Relaxed structures: Pnnm FeP2(010) on R-3m CuInO2(11-20)

5 cells of FeP2(010) on 2 of CuInO2(11-20), with [10-1] along [1-100]; the film is strained by +4.3% and −4.9% in the plane and +0.6% along its normal. The learned potential PET-MAD placed the film on the substrate, for up to three pairs of terminations. DFT then relaxed up to 6 Å on each side of the interface, with the rest of the substrate held and the rest of the film rigid, and the same atoms of each slab alone.

The interface (28 Cu, 40 Fe, 28 In, 56 O and 80 P atoms), relaxed in r2SCAN+rVV10:
232
Lattice="5.7145 0 0 -1.9048 11.572 0 0 0 57.6" pbc="T T F"
O 2.681 1.81 6.737
O 4.939 3.952 6.726
O -1.129 7.596 6.737
O 1.13 9.738 6.726
In 0.952 2.88 6.822
In 2.857 8.666 6.822
Cu 4.762 5.774 6.855
Cu 0.952 11.56 6.855
In 3.81 2.888 8.253
In 0 8.674 8.253
O -0.039 1.803 8.398
O 1.943 3.97 8.393
O 1.866 7.589 8.398
O 3.848 9.756 8.393
Cu 1.902 5.779 8.469
Cu 3.807 11.565 8.469
O 2.86 1.829 9.976
In 0.953 2.891 10.005
O 4.761 3.953 9.973
Cu -0.948 5.783 9.965
O -0.95 7.615 9.976
In 2.858 8.677 10.005
O 0.951 9.739 9.973
Cu 0.957 11.569 9.965
Cu 0 0 11.621
O 0 1.831 11.621
In 3.81 2.893 11.621
O 1.905 3.955 11.621
Cu 1.905 5.786 11.621
O 1.905 7.617 11.621
In 0 8.679 11.621
O 3.81 9.741 11.621
Cu 2.857 0 13.27
O 2.857 1.831 13.27
In 0.952 2.893 13.27
O 4.762 3.955 13.27
Cu -0.952 5.786 13.27
O -0.952 7.617 13.27
In 2.857 8.679 13.27
O 0.952 9.741 13.27
Cu 0 0 14.92
O 0 1.831 14.92
In 3.81 2.893 14.92
O 1.905 3.955 14.92
Cu 1.905 5.786 14.92
O 1.905 7.617 14.92
In 0 8.679 14.92
O 3.81 9.741 14.92
Cu 2.857 0 16.57
O 2.857 1.831 16.57
In 0.952 2.893 16.57
O 4.762 3.955 16.57
Cu -0.952 5.786 16.57
O -0.952 7.617 16.57
In 2.857 8.679 16.57
O 0.952 9.741 16.57
Cu 0 0 18.219
O 0 1.831 18.219
In 3.81 2.893 18.219
O 1.905 3.955 18.219
Cu 1.905 5.786 18.219
O 1.905 7.617 18.219
In 0 8.679 18.219
O 3.81 9.741 18.219
Cu 2.857 0 19.869
O 2.857 1.831 19.869
In 0.952 2.893 19.869
O 4.762 3.955 19.869
Cu -0.952 5.786 19.869
O -0.952 7.617 19.869
In 2.857 8.679 19.869
O 0.952 9.741 19.869
Cu 0 0 21.519
O 0 1.831 21.519
In 3.81 2.893 21.519
O 1.905 3.955 21.519
Cu 1.905 5.786 21.519
O 1.905 7.617 21.519
In 0 8.679 21.519
O 3.81 9.741 21.519
Cu 2.857 0 23.168
O 2.857 1.831 23.168
In 0.952 2.893 23.168
O 4.762 3.955 23.168
Cu -0.952 5.786 23.168
O -0.952 7.617 23.168
In 2.857 8.679 23.168
O 0.952 9.741 23.168
O 0.027 1.761 24.742
In 3.878 2.894 24.805
O 1.945 3.924 24.824
Cu 1.851 5.737 24.781
O 1.841 7.547 24.756
In -0.044 8.681 24.814
O 3.73 9.665 24.905
Cu 3.735 11.497 24.85
Cu 1.1 11.546 26.328
O 2.995 1.83 26.426
In 1.056 2.77 26.38
O 4.901 3.931 26.44
O 0.99 9.708 26.363
Cu -0.823 5.779 26.504
O -0.968 7.636 26.503
In 2.755 8.396 26.507
O 0.206 1.602 27.822
Cu 3.652 11.468 27.825
In 4.08 2.705 28.125
O 1.7 7.43 28.13
In 0.009 8.866 28.135
Cu 1.563 5.582 28.227
O 3.109 9.793 28.245
O 1.838 3.659 28.389
P 2.951 0.523 29.55
P -0.28 5.228 29.622
P 4.143 7.375 29.728
P 1.321 2.987 29.795
P 2.575 9.73 29.759
Fe 0.873 0.909 30.378
Fe 2.058 7.771 30.412
Fe 0.506 10.097 30.4
Fe 4.988 3.252 30.48
Fe 3.43 5.489 30.562
P 4.379 1.253 31.099
P -1.617 10.511 31.11
P 2.873 3.549 31.212
P 1.29 5.866 31.158
P -0.12 8.157 31.177
P 1.555 1.223 32.444
P 0.001 3.546 32.513
P 4.181 5.864 32.528
P 2.708 8.159 32.462
P 1.177 10.486 32.46
Fe 3.681 0.853 33.216
Fe 2.135 3.158 33.242
Fe 0.603 5.486 33.246
Fe -0.878 7.805 33.242
Fe 3.305 10.11 33.201
P 0.09 0.489 33.946
P 4.265 2.793 33.991
P 2.724 5.114 33.997
P 1.24 7.433 33.965
P -0.282 9.751 33.969
P 2.951 0.483 35.304
P 1.427 2.798 35.304
P -0.097 5.112 35.304
P 4.094 7.427 35.304
P 2.57 9.741 35.304
Fe 0.815 0.856 36.054
Fe 5.006 3.171 36.054
Fe 3.482 5.485 36.054
Fe 1.958 7.799 36.054
Fe 0.434 10.114 36.054
P 4.391 1.233 36.808
P 2.867 3.547 36.808
P 1.343 5.862 36.808
P -0.181 8.176 36.808
P -1.705 10.491 36.808
P 1.532 1.235 38.13
P 0.009 3.55 38.13
P 4.199 5.864 38.13
P 2.675 8.178 38.13
P 1.152 10.493 38.13
Fe 3.672 0.857 38.885
Fe 2.148 3.171 38.885
Fe 0.624 5.485 38.885
Fe -0.9 7.8 38.885
Fe 3.291 10.114 38.885
P 0.097 0.48 39.633
P 4.288 2.794 39.633
P 2.764 5.109 39.633
P 1.24 7.423 39.633
P -0.284 9.738 39.633
P 2.951 0.483 40.959
P 1.427 2.798 40.959
P -0.097 5.112 40.959
P 4.094 7.427 40.959
P 2.57 9.741 40.959
Fe 0.815 0.856 41.709
Fe 5.006 3.171 41.709
Fe 3.482 5.485 41.709
Fe 1.958 7.799 41.709
Fe 0.434 10.114 41.709
P 4.391 1.233 42.463
P 2.867 3.547 42.463
P 1.343 5.862 42.463
P -0.181 8.176 42.463
P -1.705 10.491 42.463
P 1.532 1.235 43.784
P 0.009 3.55 43.784
P 4.199 5.864 43.784
P 2.675 8.178 43.784
P 1.152 10.493 43.784
Fe 3.672 0.857 44.539
Fe 2.148 3.171 44.539
Fe 0.624 5.485 44.539
Fe -0.9 7.8 44.539
Fe 3.291 10.114 44.539
P 0.097 0.48 45.288
P 4.288 2.794 45.288
P 2.764 5.109 45.288
P 1.24 7.423 45.288
P -0.284 9.738 45.288
P 2.94 0.482 46.597
P 1.416 2.796 46.597
P -0.108 5.111 46.597
P 4.083 7.425 46.597
P 2.559 9.739 46.597
Fe 0.818 0.861 47.34
Fe 5.008 3.176 47.34
Fe 3.484 5.49 47.34
Fe 1.961 7.804 47.34
Fe 0.437 10.119 47.34
P 4.404 1.231 48.083
P 2.88 3.545 48.083
P 1.356 5.86 48.083
P -0.168 8.174 48.083
P -1.691 10.488 48.083
P 1.568 1.275 49.424
P 0.044 3.589 49.424
P 4.235 5.903 49.424
P 2.711 8.218 49.424
P 1.187 10.532 49.424
Fe 3.727 0.922 50.072
Fe 2.203 3.236 50.072
Fe 0.68 5.55 50.072
Fe -0.844 7.865 50.072
Fe 3.346 10.179 50.072
P 0.085 0.594 50.946
P 4.275 2.908 50.946
P 2.751 5.222 50.946
P 1.227 7.537 50.946
P -0.296 9.851 50.946

The strained slab of Pnnm FeP2(010) alone (40 Fe and 80 P atoms), relaxed in r2SCAN+rVV10:
120
Lattice="5.7145 0 0 -1.9048 11.572 0 0 0 34.56" pbc="T T F"
P 2.94 0.535 6.545
P 1.419 2.85 6.541
P -0.104 5.162 6.542
P 4.083 7.48 6.545
P 2.564 9.79 6.54
Fe 0.878 0.872 7.492
Fe 5.069 3.186 7.491
Fe 3.545 5.501 7.49
Fe 2.021 7.816 7.492
Fe 0.498 10.129 7.49
P 4.392 1.217 8.097
P 2.868 3.531 8.096
P 1.344 5.845 8.096
P -0.179 8.16 8.097
P -1.704 10.474 8.095
P 1.556 1.207 9.473
P 0.032 3.521 9.472
P 4.223 5.836 9.471
P 2.698 8.15 9.473
P 1.175 10.465 9.471
Fe 3.678 0.84 10.213
Fe 2.154 3.154 10.212
Fe 0.63 5.468 10.212
Fe -0.893 7.783 10.213
Fe 3.297 10.097 10.212
P 0.084 0.472 10.958
P 4.275 2.787 10.958
P 2.751 5.102 10.957
P 1.227 7.416 10.958
P -0.297 9.731 10.957
P 2.959 0.472 12.288
P 1.435 2.786 12.288
P -0.089 5.101 12.288
P 4.102 7.415 12.288
P 2.578 9.729 12.288
Fe 0.823 0.845 13.038
Fe 5.013 3.159 13.038
Fe 3.49 5.473 13.038
Fe 1.966 7.788 13.038
Fe 0.442 10.102 13.038
P 4.399 1.221 13.792
P 2.875 3.536 13.792
P 1.351 5.85 13.792
P -0.173 8.164 13.792
P -1.697 10.479 13.792
P 1.54 1.224 15.113
P 0.016 3.538 15.113
P 4.207 5.852 15.113
P 2.683 8.167 15.113
P 1.159 10.481 15.113
Fe 3.679 0.845 15.868
Fe 2.155 3.159 15.868
Fe 0.632 5.473 15.868
Fe -0.892 7.788 15.868
Fe 3.298 10.102 15.868
P 0.105 0.468 16.617
P 4.295 2.783 16.617
P 2.772 5.097 16.617
P 1.248 7.411 16.617
P -0.276 9.726 16.617
P 2.959 0.472 17.942
P 1.435 2.786 17.942
P -0.089 5.101 17.942
P 4.102 7.415 17.942
P 2.578 9.729 17.942
Fe 0.823 0.845 18.692
Fe 5.013 3.159 18.692
Fe 3.49 5.473 18.692
Fe 1.966 7.788 18.692
Fe 0.442 10.102 18.692
P 4.399 1.221 19.446
P 2.875 3.536 19.446
P 1.351 5.85 19.446
P -0.173 8.164 19.446
P -1.697 10.479 19.446
P 1.54 1.224 20.768
P 0.016 3.538 20.768
P 4.207 5.852 20.768
P 2.683 8.167 20.768
P 1.159 10.481 20.768
Fe 3.679 0.845 21.523
Fe 2.155 3.159 21.523
Fe 0.632 5.473 21.523
Fe -0.892 7.788 21.523
Fe 3.298 10.102 21.523
P 0.105 0.468 22.271
P 4.295 2.783 22.271
P 2.772 5.097 22.271
P 1.248 7.411 22.271
P -0.276 9.726 22.271
P 2.947 0.47 23.581
P 1.423 2.784 23.581
P -0.1 5.099 23.581
P 4.09 7.413 23.581
P 2.566 9.728 23.581
Fe 0.825 0.849 24.324
Fe 5.016 3.164 24.324
Fe 3.492 5.478 24.324
Fe 1.968 7.793 24.324
Fe 0.444 10.107 24.324
P 4.412 1.219 25.067
P 2.888 3.533 25.067
P 1.364 5.848 25.067
P -0.16 8.162 25.067
P -1.684 10.477 25.067
P 1.576 1.263 26.408
P 0.052 3.577 26.408
P 4.242 5.892 26.408
P 2.719 8.206 26.408
P 1.195 10.52 26.408
Fe 3.735 0.91 27.056
Fe 2.211 3.224 27.056
Fe 0.687 5.539 27.056
Fe -0.837 7.853 27.056
Fe 3.354 10.167 27.056
P 0.092 0.582 27.93
P 4.283 2.896 27.93
P 2.759 5.21 27.93
P 1.235 7.525 27.93
P -0.289 9.839 27.93
